Relaxed structures: amorphous Al55Ti45 oxide

A learned potential made each cell by melting and quenching, and DFT then relaxed it at 0 K.

A cell of the glass, with its volume free (Al20O62Ti16), relaxed in r2SCAN+rVV10:
98
Lattice="10.1007 0 0 0 10.1007 0 0 0 10.1007" pbc="T T T"
O 0.717 3.743 0.152
Al 8.037 1.186 0.349
Ti 3.814 5.17 0.275
Ti 5.313 9.866 0.484
O 5.444 4.697 0.624
Al 2.183 7.694 0.741
Al 2.12 2.829 0.845
O 9.43 10.052 0.78
Al 5.388 2.904 0.874
O 8.687 5.177 0.853
O 1.101 6.353 1.012
Al 9.35 3.571 1.128
O 3.666 6.844 1.271
O 5.24 1.205 1.548
O 8.184 7.837 1.485
Al 0.941 0.408 1.599
O 8.294 2.278 1.724
O 2.724 4.397 1.652
O 2.039 9.046 1.82
O 5.483 8.634 1.878
O 2.071 1.773 2.287
Al 1.311 5.271 2.447
Ti 8.516 6.153 2.401
O 5.958 3.213 2.645
O 0.235 3.821 2.598
O 7.544 0.015 2.805
O 6.521 6.528 2.868
Ti 4.617 7.151 2.862
Al 7.008 8.429 2.88
Ti 7.046 1.63 3.181
O 0.462 0.067 3.316
O 10.062 6.28 3.284
O 8.078 4.658 3.516
O 4.476 5.426 3.54
Ti 6.228 4.701 3.648
Al 2.034 9.093 3.675
O 2.063 5.624 4.031
O 8.314 7.916 4.034
O 3.568 8.137 3.976
Al 2.363 1.957 4.051
Al 9.533 3.566 4.15
Al 9.571 9.134 4.278
O 2.953 0.314 4.492
O 8.339 2.226 4.451
O 5.959 8.513 4.543
O 5.789 1.074 4.584
O 3.693 3.013 4.704
O 0.903 8.172 4.73
O 0.976 2.697 4.839
Al 3.367 4.771 4.887
Ti 0.79 6.243 5.295
Ti 4.492 9.519 5.325
O 6.109 4.098 5.382
O 9.779 4.722 5.524
O 8.664 9.821 5.623
Ti 5.274 2.34 5.817
Ti 7.448 8.186 5.825
Al 8.406 1.391 6.023
O 4.244 5.724 6.076
O 2.058 4.735 6.306
Al 0.812 3.464 6.514
O 6.773 6.574 6.615
O 9.213 7.336 6.637
O 4.23 1.083 6.657
O 4.021 8.594 6.83
O 7 1.965 6.903
O 9.733 2.112 6.925
O 1.707 7.061 6.864
Al 5.686 5.054 6.979
O 6.512 9.101 7.043
Al 3.028 5.892 7.387
O 4.751 3.443 7.471
O 1.66 9.94 7.55
O 1.892 2.513 7.776
Ti 0.633 8.325 7.79
O 7.225 4.558 7.938
Ti 8.454 6.074 7.892
O 9.863 4.936 8.105
Ti 5.748 7.696 8.127
Ti 3.633 2.186 8.223
Al 3.26 9.307 8.324
Ti 0.442 1.173 8.443
Al 7.452 2.862 8.376
O 4.768 6.063 8.359
O 9.458 9.636 8.369
O 2.414 5.44 9.005
O 7.353 7.34 8.995
O 3.956 0.613 9.211
O 8.914 2.134 9.225
O 9.818 7.195 9.162
O 2.071 8.269 9.205
O 4.673 8.48 9.358
Al 0.678 5.424 9.583
O 6.549 2.317 9.778
O 3.709 3.014 10.02
Ti 8.627 8.555 9.984
O 7.074 9.829 10.003
O 1.355 1.278 10.089

A cell of the glass, with its volume free (Al20O62Ti16), relaxed in r2SCAN+rVV10:
98
Lattice="10.1727 0 0 0 10.1727 0 0 0 10.1727" pbc="T T T"
O 7.564 4.291 0.106
O 9.211 6.272 0.28
O 2.181 9.349 0.319
O 7.689 8.347 0.618
O 4.526 0.78 0.656
Al 1.611 2.424 0.828
Ti 4.962 2.552 0.762
O 3.178 3.216 1.078
O 3.534 6.109 1.079
O 9.281 0.172 1.447
Ti 3.873 9.423 1.381
O 6.903 6.26 1.517
Al 1.84 6.827 1.46
O 6.684 2.338 1.594
Ti 0.866 9.704 1.604
O 0.029 2.879 1.67
Ti 8.472 1.866 1.769
Al 8.665 7.21 1.787
O 5.206 8.334 1.881
O 5.203 4.186 2.001
O 0.283 7.709 2.046
O 1.874 1.114 2.171
Ti 6.969 4.422 2.175
Al 3.442 4.636 2.348
O 1.596 5.254 2.384
O 2.461 8.325 2.449
O 9.066 5.66 2.815
Ti 0.073 4.262 2.899
O 8.273 3.302 3.148
Ti 5.647 7.02 3.065
O 4.075 0.252 3.304
O 8.07 0.816 3.327
O 8.108 7.977 3.384
O 4.13 6.002 3.548
Al 2.893 1.548 3.551
O 3.116 3.356 3.658
O 0.348 9.622 3.689
Al 1.22 8.105 3.802
O 6.75 5.526 3.85
Al 8.775 9.528 4.046
Al 7.562 2.109 4.437
O 0.51 3.668 4.517
Ti 8.604 6.368 4.596
O 5.289 8.038 4.557
Al 5.016 9.806 4.673
O 6.196 0.901 5.019
O 0.133 7.099 4.952
O 2.458 7.885 5.059
O 2.369 1.659 5.238
O 6.474 3.295 5.213
Al 2.172 3.567 5.223
Ti 3.897 6.484 5.377
O 8.888 1.93 5.64
O 8.676 4.794 5.602
O 2.462 5.358 5.599
O 8.359 9.43 5.789
Al 6.779 4.928 5.888
O 7.336 6.793 5.857
Al 9.69 3.425 6.232
O 4.196 9.991 6.222
Al 5.861 2.066 6.335
O 5.02 5.398 6.306
Ti 1.453 7.087 6.481
Al 3.208 1.215 6.692
O 1.299 3.346 6.829
Al 8.523 0.696 6.927
O 4.3 2.613 6.955
Ti 7.448 8.179 7.099
O 3.236 7.349 7.298
O 7.043 1.64 7.546
O 5.793 8.421 7.45
O 6.731 4.339 7.633
O 0.708 8.34 7.587
O 0.662 5.791 7.691
Al 4.102 8.908 7.738
O 10.154 0.838 7.818
O 9.087 3.308 7.966
Al 4.943 4.372 7.989
O 2.817 0.159 8.085
Al 1.644 4.379 8.216
O 8.053 9.623 8.236
O 8.201 6.921 8.334
O 3.295 4.859 8.485
Al 7.403 3.034 8.719
Ti 1.178 9.866 8.771
Al 9.995 2.226 9.022
Ti 10.118 6.974 9.055
O 5.461 5.907 9.209
O 5.466 3.062 9.314
Ti 3.706 6.567 9.479
O 4.147 8.341 9.506
O 1.074 3.43 9.553
Ti 7.247 6.004 9.758
O 10.058 8.808 9.842
O 8.391 1.753 9.901
O 1.632 6.753 9.852
O 0.865 1.096 10.049
Ti 8.409 9.709 10.004

A cell of the glass, with its volume free (Al20O62Ti16), relaxed in r2SCAN+rVV10:
98
Lattice="10.2611 0 0 0 10.2611 0 0 0 10.2611" pbc="T T T"
O 9.117 0.195 0.156
Al 2.275 2.014 0.23
O 3.524 6.901 0.213
Al 5.201 2.337 0.482
Ti 7.654 6.993 0.488
O 1.529 3.614 0.62
O 5.568 0.656 0.931
O 6.658 8.436 0.852
O 5.726 6.044 0.975
Al 3.961 10.048 0.997
O 1.151 6.215 1.053
Ti 9.935 8.934 1.057
O 8.287 5.284 1.22
Ti 8.949 1.796 1.406
O 3.093 1.268 1.658
Ti 6.771 4.31 1.783
Al 6.716 9.866 1.811
Al 4.319 6.914 1.922
O 8.902 7.581 1.941
O 4.962 3.224 2.009
Ti 1.607 4.814 2.091
O 4.125 8.737 2.147
O 7.684 2.859 2.234
O 8.236 0.303 2.448
O 0.078 2.097 2.354
O 3.347 5.455 2.482
O 0.697 9.38 2.471
Al 8.859 6.035 2.856
Al 3.626 2.49 2.964
O 0.099 5.046 3.121
O 7.185 5.396 3.326
O 2.107 3.326 3.353
O 6.301 9.665 3.506
O 4.846 7.011 3.753
O 2.079 7.173 3.759
Ti 1.707 8.836 3.937
Al 0.524 2.473 4.047
Al 4.865 8.794 4.018
Al 7.828 0.3 4.271
Ti 3.496 5.723 4.417
O 4.129 1.765 4.476
O 9.182 6.596 4.529
O 3.338 9.524 4.62
O 4.832 4.395 4.677
O 9.18 1.513 4.772
O 1.386 1.12 4.853
Al 6.502 4.984 4.853
Al 0.241 5.376 4.985
O 10.083 3.696 5.233
O 7.115 3.409 5.294
O 1.996 5.274 5.405
O 8.667 9.468 5.415
O 6.667 1.037 5.492
O 0.683 8.759 5.474
Al 3.035 0.755 5.637
Al 9.399 7.841 5.739
Ti 5.322 2.6 5.767
O 5.64 8.741 5.809
Ti -0.001 0.355 6.072
Al 8.709 2.912 6.063
O 3.68 6.773 6.147
O 6.51 5.889 6.32
O 3.735 3.255 6.642
O 0.17 6.331 6.612
Ti 6.04 0.002 6.835
O 4.46 0.845 6.79
Ti 5.352 7.182 6.759
Al 2.02 6.458 6.885
O 1.914 0.298 7.013
O 9.439 1.731 7.238
O 8.387 7.623 7.197
O 6.159 2.69 7.537
O 8.453 4.245 7.457
Ti 8.935 5.946 8.006
O 1.92 7.879 8.01
O 10.004 9.791 7.988
Ti 3.216 3.749 8.229
O 7.152 10.041 8.233
O 1.496 3.198 8.332
O 2.505 5.553 8.373
Al 8.487 8.951 8.359
Ti 6.68 4.065 8.505
O 5.313 7.602 8.463
Ti 1.904 9.664 8.645
O 4.948 4.84 8.654
Al 9.797 1.145 8.937
O 7.36 5.879 9.102
O 0.007 5.543 9.179
Al 0.369 3.855 9.502
O 1.193 0.963 9.634
Al 4.963 6.322 9.6
O 3.406 9.846 9.624
O 3.79 2.55 9.691
Ti 1.806 6.813 9.729
O 8.875 7.889 9.697
O 9.383 2.661 9.897
O 6.563 3.334 10.202
O 1.085 8.542 10.206

A cell of the glass, with its volume free (Al20O62Ti16), relaxed in r2SCAN+rVV10:
98
Lattice="10.1279 0 0 0 10.1279 0 0 0 10.1279" pbc="T T T"
O 2.181 3.046 0.216
Ti 3.867 2.363 0.431
Al 9.825 5.401 0.363
Al 9.495 2.571 0.473
O 7.306 0.115 0.633
O 8.194 5.964 0.656
Al 2.348 6.538 0.72
O 7.621 2.67 0.81
O 2.775 8.262 0.797
O 6.054 6.959 1.047
O 3.5 0.807 1.232
O 9.7 9.05 1.169
Al 5.222 5.189 1.264
Al 4.53 7.896 1.33
O 0.857 6.234 1.547
O 4.94 3.395 1.555
O 9.863 3.979 1.619
O 3.807 6.168 1.613
O 0.242 1.519 1.755
Al 7.492 6.616 2.208
Ti 6.748 2.936 2.441
Al 7.43 9.988 2.386
Al 0.171 9.922 2.602
O 6.402 5.099 2.685
Al 3.412 0.101 2.84
Ti 0.685 3.011 2.832
O 2.484 3.11 2.77
O 4.558 8.863 2.819
O 6.345 1.18 2.945
O 7.127 8.32 2.966
O 8.786 6.098 3.319
Al 0.44 6.438 3.313
O 8.791 0.347 3.411
O 1.783 9.873 3.365
O 8.266 3.108 3.544
O 0.066 8.249 3.717
Al 5.744 8.425 4.116
O 3.97 1.1 4.2
Ti 3.596 3.191 4.175
O 5.573 3.191 4.214
O 0.457 4.697 4.189
O 1.98 6.889 4.238
Al 8.722 4.654 4.384
O 3.908 5.003 4.368
Al 5.717 5.08 4.427
O 0.4 2.163 4.499
Al 8.862 1.614 4.703
O 5.34 6.856 4.686
Al 5.727 1.431 4.776
Ti 1.386 8.573 4.904
Al 3.569 6.66 5.068
O 7.248 5.084 5.286
O 3.4 8.553 5.253
O 5.885 9.723 5.302
O 7.312 1.579 5.526
O 2.609 3.089 5.611
Ti 0.877 3.58 5.883
Ti 3.714 0.07 6.118
O 9.067 3.76 6.061
O 9.328 0.525 6.226
O 1.829 0.015 6.27
Al 7.53 0.008 6.392
O 4.8 1.656 6.432
O 0.426 7.459 6.457
O 7.847 8.355 6.476
O 3.354 6.27 6.816
Ti 7.533 4.304 7.023
O 5.495 4.432 6.961
O 1.251 4.85 7.143
O 0.938 2.415 7.466
Ti 0.524 0.574 7.567
Ti 8.933 7.532 7.574
Al 5.183 2.735 7.782
Ti 1.541 6.653 7.811
O 4.28 9.585 7.763
O 7.911 5.801 7.992
O 6.982 0.195 8.101
O 7.051 2.867 8.094
Ti 4.4 5.426 8.111
O 3.647 3.537 8.348
O 5.513 7.047 8.319
O 9.792 9.139 8.289
O 2.29 8.182 8.408
Ti 5.846 8.849 8.577
Ti 1.693 3.668 8.71
O 1.873 0.586 9.009
O 0.138 6.545 9.012
O 7.686 8.042 9.181
O 2.591 5.647 9.293
O 9.106 1.271 9.361
Al 7.117 1.573 9.436
O 5.237 1.797 9.387
O 10.053 3.913 9.408
Ti 3.032 9.435 9.405
Al 6.916 6.361 9.529
O 5.623 5.009 9.659
Ti 8.81 9.511 9.865
O 4.955 9.047 10.099
